Relaxed structures from a DFT study of the gas-phase reaction Hf(N(CH3)2)3Cp + cyclo[NHSiH2NHSiH2] → Hf(cyclo[NSiH2NHSiH2])(N(CH3)2)2Cp + HN(CH3)2; second reactant: a molecular model of a silazane ring of two Si, surface modeled: silicon nitride

They can include metastable forms and fragments. Learned potentials proposed many of the starting structures.

A free molecule (9 C, 22 H, 1 Hf, 4 N and 2 Si atoms, singlet), relaxed in ωB97X-D3(BJ):
38
pbc="F F F"
Hf -0.36 -0.164 0.015
C 0.14 0.922 -2.747
H -0.71 0.989 -3.456
H 0.957 1.556 -3.143
H 0.509 -0.118 -2.765
N -0.238 1.31 -1.401
C -0.694 2.682 -1.329
H -0.985 2.935 -0.298
H -1.573 2.861 -1.981
H 0.096 3.391 -1.645
C 0.372 1.792 1.993
H 1.121 1.76 1.182
H 0.038 2.844 2.076
H 0.901 1.526 2.929
N -0.741 0.894 1.717
C -1.751 0.969 2.746
H -2.605 0.32 2.509
H -2.139 2.001 2.857
H -1.356 0.662 3.735
C -1.133 -2.239 -1.164
H -0.512 -2.607 -1.981
C -1.02 -2.621 0.2
H -0.309 -3.341 0.606
C -1.991 -1.905 0.937
H -2.146 -1.967 2.014
C -2.706 -1.077 0.033
H -3.514 -0.391 0.29
C -2.182 -1.291 -1.269
H -2.513 -0.798 -2.183
N 1.6 -0.818 0.04
Si 3.065 -0.002 -0.394
H 3.132 0.486 -1.799
H 3.428 1.156 0.474
N 3.946 -1.465 -0.083
H 4.908 -1.737 -0.152
Si 2.472 -2.282 0.319
H 2.105 -3.412 -0.585
H 2.388 -2.82 1.707

The products' complex (11 C, 29 H, 1 Hf, 5 N and 2 Si atoms, singlet), relaxed in ωB97X-D3(BJ):
48
pbc="F F F"
Hf -0.282 0.055 0.38
C 1.905 0.568 2.667
H 1.318 1.237 3.323
H 1.669 -0.476 2.922
H 2.973 0.725 2.898
N 1.641 0.819 1.252
C 2.071 2.176 0.93
H 1.96 2.365 -0.144
H 3.136 2.323 1.194
H 1.482 2.934 1.481
C -0.601 2.78 -1.258
H -1.032 3.126 -0.309
H 0.256 3.444 -1.485
H -1.355 2.945 -2.056
N -0.188 1.395 -1.179
C 0.541 1.015 -2.379
H 1.431 1.653 -2.535
H 0.912 -0.02 -2.319
H -0.088 1.103 -3.289
C -1.849 -2.69 -0.748
H -2.012 -3.412 -1.567
H -2.793 -2.565 -0.2
H -1.096 -3.096 -0.06
N -1.402 -1.384 -1.257
C -2.386 -0.799 -2.18
H -3.339 -0.647 -1.657
H -2.57 -1.459 -3.046
H -2.025 0.177 -2.526
C -2.368 1.338 1.244
H -2.76 2.17 0.662
C -1.376 1.409 2.25
H -0.86 2.309 2.587
C -1.172 0.095 2.753
H -0.489 -0.191 3.548
C -2.018 -0.785 2.043
H -2.089 -1.862 2.196
C -2.754 -0.015 1.106
H -3.513 -0.39 0.423
N 3.19 -2.117 -0.773
H 4.092 -2.401 -1.108
Si 2.654 -0.636 0.171
H 2.978 0.43 -0.825
H 3.636 -0.692 1.294
N 1.054 -1.456 0.152
H -0.552 -1.567 -1.786
Si 1.659 -2.812 -0.719
H 0.936 -2.992 -2.036
H 1.473 -4.129 -0.034

The reactants' complex (11 C, 29 H, 1 Hf, 5 N and 2 Si atoms, singlet), relaxed in ωB97X-D3(BJ):
48
pbc="F F F"
Hf 0.054 -0.106 0.439
C 2.372 -1.227 1.855
H 2.785 -0.667 2.719
H 1.464 -1.749 2.193
H 3.106 -2.014 1.593
N 2.098 -0.36 0.718
C 3.335 0.239 0.282
H 3.199 0.846 -0.618
H 4.096 -0.532 0.044
H 3.779 0.896 1.06
C 1.084 0.416 -2.386
H 0.578 -0.561 -2.409
H 0.967 0.874 -3.385
H 2.153 0.214 -2.218
N 0.524 1.284 -1.337
C 1.271 2.543 -1.314
H 1.071 3.126 -2.234
H 0.967 3.156 -0.457
H 2.357 2.384 -1.255
C -1.517 -2.791 0.266
H -1.515 -3.598 1.026
H -1.828 -3.253 -0.694
H -2.303 -2.077 0.55
N -0.223 -2.144 0.162
C 0.794 -3.112 -0.204
H 0.524 -3.642 -1.141
H 0.928 -3.891 0.575
H 1.76 -2.616 -0.364
C -1.73 1.417 1.528
H -2.5 1.878 0.911
C -0.464 1.978 1.832
H -0.097 2.943 1.488
C 0.233 1.067 2.663
H 1.236 1.204 3.063
C -0.597 -0.066 2.859
H -0.355 -0.948 3.452
C -1.812 0.154 2.159
H -2.661 -0.525 2.119
N -3.205 1.741 -1.708
H -3.817 2.536 -1.747
Si -3.417 0.146 -1.208
H -3.994 -0.851 -2.154
H -4.089 -0.08 0.103
N -1.664 -0.018 -1.16
H -1.311 -0.763 -1.749
Si -1.378 1.709 -1.754
H -1.066 1.882 -3.203
H -1.189 2.96 -0.961
